Relaxed structures from a DFT study of Fe on Ga's site at the Ga core of the 30° Shockley partial in GaAs (F-43m)

They can include metastable forms and reference structures, such as a clean host or a free molecule. Learned potentials proposed many of the starting structures, and made any amorphous part.

The defect in the dipole's cell (As288FeGa287, net moment 3 μB), relaxed in r2SCAN:
576
Lattice="21.4436 -19.6645 0.9696 20.3312 19.6645 -0.8532 0 0 16.0337" pbc="T T T"
As 12.494 9.407 -0.357
Ga 28.724 10.223 -0.289
As 17.197 6.134 -0.18
Ga 26.46 6.936 -0.198
As 19.489 9.396 -0.165
As 26.427 9.387 -0.209
Ga 14.83 10.215 -0.235
Ga 21.806 10.208 -0.158
As 14.854 12.675 -0.214
Ga 24.115 13.477 -0.155
As 21.916 2.852 -0.061
Ga 17.263 3.683 -0.112
Ga 24.222 3.67 -0.083
As 24.153 6.122 -0.145
Ga 19.517 6.943 -0.147
As 21.805 12.662 -0.128
Ga 17.185 13.489 -0.14
As 17.249 15.946 -0.06
As 24.137 15.932 -0.083
Ga 19.581 16.778 -0.031
As 12.97 -0.456 0.142
As 19.727 -0.414 0.073
Ga 15.216 0.415 0.057
Ga 22.03 0.399 0.06
Ga 12.988 -2.917 0.286
Ga 26.878 -2.856 0.261
As 29.296 -6.936 0.41
As 31.65 -3.576 0.422
Ga 10.73 -6.305 0.466
Ga 31.621 -6.059 0.506
As 10.758 -3.896 0.473
As 8.393 -7.008 0.592
Ga 6.1 -2.902 0.714
Ga 34.027 -2.812 0.819
As 6.139 -0.427 0.854
Ga 3.901 0.443 0.958
As 34.184 -0.374 1.138
As 41.227 -0.424 1.087
Ga 38.938 0.412 1.14
As 4.22 2.885 1.196
Ga 6.581 3.686 1.263
As 6.637 6.143 1.368
Ga 34.502 3.784 1.488
As 34.544 6.218 1.522
Ga 8.982 6.929 1.559
Ga 11.328 10.252 1.621
As 11.429 2.809 1.683
As 32.251 2.946 1.71
As 13.69 6.131 1.724
Ga 29.912 6.997 1.668
As 29.892 9.436 1.692
As 9.582 -0.622 1.761
Ga 13.745 3.675 1.801
As 27.625 6.136 1.798
Ga 16.019 6.947 1.808
As 16.001 9.403 1.784
As 22.962 9.389 1.843
Ga 18.326 10.214 1.837
Ga 25.272 10.201 1.804
As 25.263 12.653 1.831
As 18.435 2.858 1.917
As 25.382 2.855 1.926
Ga 20.747 3.672 1.929
Ga 27.678 3.679 1.864
As 20.681 6.124 1.867
Ga 22.994 6.936 1.859
As 18.339 12.671 1.867
Ga 20.659 13.487 1.887
Ga 25.523 0.403 2.031
As 20.709 15.943 1.966
Ga 23.025 16.774 1.95
As 16.28 -0.414 2.118
As 23.222 -0.42 2.061
Ga 11.766 0.396 2.075
Ga 18.578 0.409 2.077
As 18.737 -16.787 2.19
Ga 21.046 -15.956 2.163
As 21.109 -13.501 2.244
As 21.046 -3.683 2.196
Ga 16.411 -2.867 2.219
Ga 23.359 -2.871 2.202
As 30.129 -0.388 2.17
Fe 32.26 0.608 2.235
Ga 16.513 -12.654 2.3
Ga 23.428 -12.684 2.257
As 16.51 -10.207 2.329
As 23.451 -10.227 2.289
Ga 18.817 -9.398 2.287
Ga 25.775 -9.414 2.335
As 25.769 -6.957 2.313
As 18.793 -6.947 2.273
Ga 14.157 -6.157 2.349
Ga 21.104 -6.135 2.26
As 14.118 -3.703 2.306
As 28.065 -3.679 2.304
Ga 28.095 -6.136 2.387
Ga 9.557 -3.01 2.404
Ga 30.393 -2.824 2.372
As 30.449 -10.26 2.488
Ga 11.877 -9.439 2.461
As 11.862 -6.996 2.491
As 32.79 -6.938 2.542
Ga 7.235 -6.202 2.611
Ga 35.131 -6.151 2.747
As 7.251 -3.757 2.664
Ga 7.493 0.414 2.741
As 35.184 -3.694 2.819
Ga 37.535 -2.884 2.918
As 2.832 -0.425 2.968
Ga 0.548 0.42 3.024
As 37.754 -0.426 3.111
Ga 35.467 0.404 3.125
As 7.797 2.827 3.256
As 35.634 2.874 3.431
Ga 33.378 6.99 3.547
Ga 10.171 3.586 3.609
As 10.165 6.071 3.596
Ga 31.078 3.837 3.662
As 31.05 6.255 3.672
Ga 12.494 6.931 3.703
As 12.495 9.405 3.653
Ga 28.738 10.222 3.717
As 14.929 2.854 3.849
As 17.192 6.126 3.829
Ga 26.465 6.948 3.806
As 19.491 9.394 3.843
As 26.433 9.399 3.799
Ga 14.826 10.222 3.775
As 14.844 12.686 3.797
As 21.918 2.853 3.945
As 28.827 2.869 3.865
Ga 17.256 3.672 3.901
Ga 24.219 3.67 3.923
As 24.16 6.124 3.862
Ga 19.514 6.939 3.863
Ga 21.809 10.21 3.85
As 21.817 12.667 3.879
Ga 17.177 13.493 3.871
Ga 24.131 13.486 3.853
As 24.182 15.945 3.922
As 17.23 15.95 3.954
Ga 19.559 16.777 3.981
As 19.768 -0.418 4.072
As 26.58 -0.434 4.097
Ga 15.059 0.41 4.091
Ga 22.063 0.403 4.056
Ga 28.839 0.395 4.066
As 22.185 -16.783 4.162
Ga 17.593 -15.956 4.212
Ga 24.513 -15.953 4.177
As 17.578 -3.689 4.22
As 24.528 -3.697 4.232
Ga 19.88 -2.869 4.191
As 12.734 -0.435 4.198
As 17.644 -13.498 4.288
As 24.584 -13.499 4.265
Ga 19.953 -12.68 4.257
Ga 26.915 -12.688 4.331
As 19.967 -10.224 4.288
Ga 15.349 -9.411 4.345
Ga 22.282 -9.411 4.289
As 15.328 -6.962 4.338
As 22.264 -6.957 4.274
Ga 17.632 -6.141 4.279
Ga 24.584 -6.149 4.302
Ga 12.941 -2.884 4.299
Ga 26.846 -2.877 4.268
As 13.049 -10.239 4.432
As 26.948 -10.227 4.354
As 29.293 -6.943 4.418
As 31.649 -3.615 4.429
Ga 29.282 -9.414 4.465
Ga 10.672 -6.142 4.483
Ga 31.626 -6.09 4.517
As 10.638 -3.662 4.497
As 8.385 -6.994 4.6
Ga 6.17 -2.903 4.717
Ga 34.015 -2.845 4.814
As 6.417 -0.439 4.812
Ga 32.093 0.638 4.833
Ga 4.09 0.415 4.93
As 34.283 -0.4 5.132
As 41.136 -0.422 5.108
Ga 38.842 0.419 5.166
As 4.25 2.872 5.195
Ga 6.598 3.676 5.257
As 6.647 6.137 5.365
Ga 34.502 3.738 5.453
As 34.526 6.183 5.529
As 32.205 2.965 5.616
Ga 8.987 6.928 5.561
Ga 11.329 10.25 5.632
As 11.388 2.786 5.715
As 13.679 6.114 5.738
Ga 29.905 6.999 5.706
As 29.891 9.437 5.711
Ga 13.726 3.65 5.819
Ga 27.662 3.691 5.849
As 27.615 6.144 5.809
Ga 16.011 6.937 5.817
As 15.998 9.396 5.789
Ga 18.325 10.21 5.843
Ga 25.271 10.196 5.815
As 25.258 12.646 5.846
As 18.441 2.857 5.923
As 25.37 2.855 5.938
Ga 20.752 3.67 5.938
As 20.684 6.122 5.874
Ga 22.996 6.934 5.865
As 22.962 9.386 5.851
As 18.341 12.667 5.869
Ga 20.662 13.487 5.889
Ga 23.032 16.78 5.942
As 30.173 -0.376 6.013
As 20.716 15.944 5.96
As 16.304 -0.421 6.065
As 23.176 -0.426 6.099
Ga 18.596 0.408 6.05
Ga 25.459 0.402 6.088
As 18.717 -16.785 6.205
Ga 21.033 -15.956 6.177
As 21.038 -3.69 6.212
Ga 16.412 -2.873 6.213
Ga 23.349 -2.877 6.217
As 21.101 -13.501 6.254
Ga 16.497 -12.672 6.306
Ga 23.42 -12.679 6.268
As 16.5 -10.221 6.341
As 23.448 -10.224 6.297
Ga 18.809 -9.407 6.298
Ga 25.774 -9.412 6.346
As 18.785 -6.955 6.288
As 25.77 -6.954 6.321
Ga 14.161 -6.161 6.343
Ga 21.097 -6.142 6.273
As 14.12 -3.709 6.284
As 28.063 -3.672 6.308
Ga 30.389 -2.812 6.346
Ga 11.63 0.385 6.273
Ga 11.876 -9.444 6.436
As 11.865 -7.003 6.433
Ga 28.098 -6.132 6.395
As 30.451 -10.262 6.495
As 32.789 -6.941 6.558
Ga 7.229 -6.215 6.63
Ga 9.525 -3.009 6.622
As 7.227 -3.775 6.71
Ga 35.124 -6.135 6.762
As 35.162 -3.67 6.848
Ga 37.516 -2.872 6.933
As 2.865 -0.417 6.902
Ga 7.354 0.434 6.942
Ga 0.572 0.42 6.971
As 37.649 -0.408 7.15
As 9.519 -0.615 7.252
Ga 35.337 0.459 7.252
As 7.761 2.853 7.285
As 35.585 2.906 7.458
Ga 10.15 3.604 7.631
As 10.156 6.082 7.608
Ga 33.371 6.989 7.557
Ga 31.077 3.715 7.677
As 31.07 6.17 7.673
Ga 12.491 6.933 7.713
As 12.496 9.405 7.662
Ga 28.725 10.22 7.729
As 17.198 6.133 7.837
Ga 26.458 6.938 7.823
As 26.427 9.388 7.811
Ga 14.829 10.221 7.778
As 14.852 12.684 7.797
As 14.952 2.853 7.857
As 28.804 2.884 7.861
Ga 17.265 3.682 7.906
Ga 24.218 3.67 7.938
As 24.152 6.122 7.875
Ga 19.519 6.942 7.871
As 19.49 9.395 7.852
Ga 21.807 10.206 7.859
As 21.806 12.661 7.888
Ga 17.185 13.493 7.872
Ga 24.116 13.476 7.862
As 17.246 15.949 7.947
As 24.138 15.931 7.932
Ga 28.973 0.443 7.984
As 21.914 2.85 7.959
Ga 19.577 16.781 7.98
As 19.721 -0.417 8.095
As 26.682 -0.416 8.069
Ga 15.219 0.414 8.076
Ga 22.02 0.398 8.087
As 22.194 -16.785 8.16
Ga 17.57 -15.959 8.226
Ga 24.522 -15.956 8.174
As 17.561 -3.686 8.231
As 24.537 -3.689 8.239
Ga 19.866 -2.869 8.203
As 12.973 -0.456 8.161
As 17.633 -13.502 8.298
As 24.587 -13.501 8.264
Ga 19.945 -12.684 8.266
Ga 26.921 -12.697 8.333
As 19.966 -10.228 8.297
Ga 22.282 -9.411 8.299
As 15.311 -6.961 8.349
As 22.269 -6.956 8.282
Ga 17.618 -6.14 8.29
Ga 24.589 -6.144 8.309
Ga 12.989 -2.918 8.304
Ga 26.855 -2.865 8.275
As 13.027 -10.224 8.44
As 26.95 -10.233 8.36
Ga 15.336 -9.413 8.355
As 29.292 -6.942 8.427
As 31.637 -3.592 8.43
Ga 29.283 -9.415 8.472
Ga 10.731 -6.306 8.483
Ga 31.62 -6.074 8.522
As 10.759 -3.897 8.491
As 8.394 -7.01 8.609
Ga 6.101 -2.902 8.731
Ga 33.996 -2.804 8.858
As 6.141 -0.428 8.868
Ga 3.903 0.442 8.969
As 41.201 -0.419 9.087
Ga 38.903 0.414 9.133
As 34.141 -0.359 9.25
As 4.222 2.884 9.212
Ga 6.583 3.687 9.28
As 6.638 6.144 9.385
Ga 34.483 3.749 9.51
As 34.525 6.191 9.543
Ga 8.982 6.929 9.576
Ga 11.328 10.253 9.639
As 11.429 2.809 9.701
As 32.187 2.991 9.695
As 13.691 6.131 9.742
Ga 29.912 6.988 9.689
As 29.894 9.429 9.708
As 9.583 -0.622 9.778
Ga 13.745 3.675 9.819
As 27.624 6.133 9.818
Ga 16.019 6.947 9.823
As 16.001 9.404 9.796
Ga 25.272 10.2 9.824
As 25.263 12.652 9.849
As 18.438 2.857 9.937
As 25.385 2.853 9.947
Ga 27.681 3.678 9.893
As 20.683 6.123 9.886
Ga 22.996 6.935 9.88
As 22.963 9.388 9.861
Ga 18.327 10.215 9.851
As 18.339 12.672 9.879
Ga 20.659 13.489 9.901
As 30.036 -0.411 10.024
Ga 20.751 3.671 9.952
As 20.709 15.945 9.976
Ga 23.025 16.775 9.963
As 16.282 -0.415 10.138
As 23.22 -0.422 10.089
Ga 11.766 0.396 10.093
Ga 18.581 0.409 10.102
Ga 25.519 0.401 10.065
As 18.723 -16.789 10.203
Ga 21.037 -15.959 10.176
As 21.044 -3.686 10.215
Ga 16.411 -2.868 10.237
Ga 23.356 -2.873 10.224
As 21.103 -13.503 10.259
Ga 16.497 -12.669 10.319
Ga 23.424 -12.686 10.273
As 16.501 -10.219 10.346
As 23.448 -10.229 10.305
Ga 18.81 -9.406 10.304
As 18.789 -6.953 10.291
As 25.766 -6.96 10.33
Ga 21.1 -6.139 10.278
As 14.118 -3.704 10.323
As 28.051 -3.683 10.318
Ga 25.773 -9.416 10.352
Ga 14.157 -6.159 10.367
Ga 28.092 -6.139 10.405
Ga 9.556 -3.01 10.421
Ga 30.372 -2.827 10.361
Ga 32.17 0.652 10.405
As 30.45 -10.26 10.505
Ga 11.878 -9.444 10.479
As 11.863 -7 10.509
As 32.792 -6.935 10.559
Ga 7.235 -6.204 10.628
As 7.251 -3.758 10.681
Ga 35.135 -6.149 10.763
As 35.19 -3.691 10.837
Ga 7.492 0.414 10.758
Ga 37.546 -2.888 10.933
As 2.83 -0.424 10.974
Ga 0.545 0.422 11.023
As 37.789 -0.434 11.131
Ga 35.508 0.373 11.208
As 7.797 2.827 11.273
As 35.618 2.858 11.458
Ga 10.171 3.586 11.626
As 10.165 6.071 11.613
Ga 33.382 6.989 11.573
Ga 31.092 3.844 11.721
As 31.055 6.259 11.698
Ga 12.493 6.932 11.72
As 12.494 9.407 11.671
Ga 28.74 10.218 11.735
As 17.191 6.127 11.845
Ga 26.471 6.944 11.83
As 26.435 9.396 11.818
Ga 14.828 10.218 11.788
As 14.849 12.679 11.809
As 14.929 2.854 11.867
As 28.85 2.86 11.883
Ga 17.255 3.673 11.918
Ga 24.231 3.667 11.949
As 24.165 6.122 11.882
Ga 19.513 6.941 11.88
As 19.49 9.396 11.859
Ga 21.808 10.211 11.867
As 21.815 12.669 11.895
Ga 17.18 13.488 11.887
Ga 24.129 13.488 11.869
As 24.179 15.947 11.938
As 21.926 2.853 11.967
As 17.237 15.943 11.968
Ga 19.564 16.775 11.995
As 19.779 -0.415 12.097
As 26.641 -0.423 12.111
Ga 15.058 0.41 12.109
Ga 22.078 0.403 12.089
Ga 28.927 0.382 12.061
As 22.183 -16.782 12.173
Ga 17.578 -15.961 12.229
Ga 24.512 -15.952 12.191
As 17.581 -3.688 12.238
As 24.535 -3.692 12.25
Ga 19.883 -2.867 12.211
As 12.733 -0.436 12.216
As 17.64 -13.503 12.305
As 24.584 -13.498 12.28
Ga 19.95 -12.682 12.273
Ga 26.916 -12.685 12.347
As 19.966 -10.225 12.305
Ga 22.282 -9.41 12.306
As 22.267 -6.955 12.291
Ga 17.633 -6.14 12.297
Ga 24.587 -6.145 12.319
Ga 12.941 -2.885 12.315
Ga 26.855 -2.869 12.292
As 26.951 -10.224 12.37
Ga 15.351 -9.411 12.363
As 15.329 -6.962 12.355
As 29.299 -6.934 12.434
As 31.66 -3.582 12.434
As 13.051 -10.24 12.45
Ga 29.285 -9.407 12.482
Ga 10.671 -6.142 12.499
Ga 31.63 -6.065 12.526
As 10.637 -3.662 12.513
As 8.386 -6.997 12.617
Ga 6.168 -2.903 12.732
Ga 34.047 -2.845 12.849
As 6.412 -0.438 12.827
Ga 4.085 0.417 12.943
Ga 32.274 0.65 12.895
As 41.166 -0.425 13.119
As 34.408 -0.432 13.245
Ga 38.886 0.42 13.178
As 4.248 2.873 13.209
Ga 6.596 3.677 13.273
As 6.647 6.138 13.381
Ga 34.521 3.749 13.493
As 34.54 6.193 13.553
Ga 8.987 6.93 13.577
Ga 11.327 10.259 13.647
As 11.387 2.786 13.732
As 32.239 2.976 13.67
Ga 29.912 6.998 13.734
As 29.894 9.437 13.731
Ga 13.725 3.651 13.836
As 13.678 6.114 13.754
As 27.626 6.133 13.83
Ga 16.01 6.937 13.833
As 15.998 9.396 13.805
Ga 25.27 10.197 13.831
As 18.441 2.859 13.94
Ga 27.693 3.675 13.878
As 20.683 6.124 13.89
Ga 22.996 6.935 13.882
As 22.961 9.387 13.867
Ga 18.325 10.21 13.86
As 25.257 12.647 13.862
As 18.341 12.666 13.888
Ga 20.662 13.487 13.906
As 30.276 -0.344 14.029
As 25.394 2.853 13.962
Ga 20.752 3.672 13.955
As 20.715 15.944 13.979
Ga 23.032 16.781 13.96
As 16.304 -0.42 14.082
As 23.226 -0.418 14.123
Ga 18.596 0.409 14.067
Ga 25.529 0.402 14.118
As 18.721 -16.783 14.217
Ga 21.035 -15.953 14.189
As 21.047 -3.683 14.23
Ga 16.412 -2.871 14.229
Ga 23.36 -2.87 14.236
As 21.105 -13.498 14.269
Ga 16.507 -12.664 14.327
Ga 23.423 -12.675 14.283
As 23.453 -10.219 14.313
Ga 18.815 -9.401 14.316
As 18.791 -6.949 14.305
As 25.779 -6.946 14.338
Ga 21.103 -6.136 14.29
As 14.12 -3.708 14.301
As 28.085 -3.657 14.324
Ga 11.627 0.385 14.289
As 16.507 -10.214 14.359
Ga 25.779 -9.405 14.362
As 11.866 -7.001 14.449
Ga 14.162 -6.16 14.36
Ga 28.107 -6.119 14.411
Ga 30.414 -2.783 14.365
As 30.451 -10.259 14.511
Ga 11.878 -9.441 14.452
As 32.788 -6.93 14.572
Ga 7.228 -6.215 14.646
Ga 9.523 -3.009 14.638
As 7.225 -3.774 14.726
Ga 35.133 -6.156 14.779
As 35.187 -3.703 14.863
As 2.87 -0.417 14.921
Ga 37.534 -2.881 14.952
Ga 0.58 0.422 14.993
Ga 7.349 0.434 14.958
As 37.754 -0.423 15.175
As 9.516 -0.615 15.268
Ga 35.476 0.438 15.287
As 7.758 2.853 15.301
As 35.616 2.901 15.485
Ga 10.148 3.604 15.648
As 10.155 6.082 15.624
Ga 33.378 7.004 15.575
Ga 31.132 3.72 15.745
As 31.083 6.176 15.7
Ga 12.489 6.934 15.728
As 14.95 2.853 15.873
As 28.849 2.885 15.895
As 26.775 -0.403 16.112
Ga 29.108 0.448 16.057
As 22.194 -16.782 16.175
Ga 17.586 -15.953 16.245
Ga 24.522 -15.955 16.19
As 17.564 -3.683 16.247
Ga 19.869 -2.865 16.217
As 17.647 -13.496 16.316
As 24.589 -13.5 16.28
Ga 19.955 -12.677 16.283
Ga 26.922 -12.695 16.349
As 19.974 -10.221 16.314
Ga 22.289 -9.404 16.315
As 22.277 -6.949 16.299
Ga 17.621 -6.136 16.306
Ga 24.598 -6.135 16.326
As 24.554 -3.679 16.256
As 26.953 -10.231 16.376
Ga 15.341 -9.406 16.371
As 15.315 -6.955 16.366
As 13.032 -10.212 16.456
Ga 29.285 -9.41 16.489
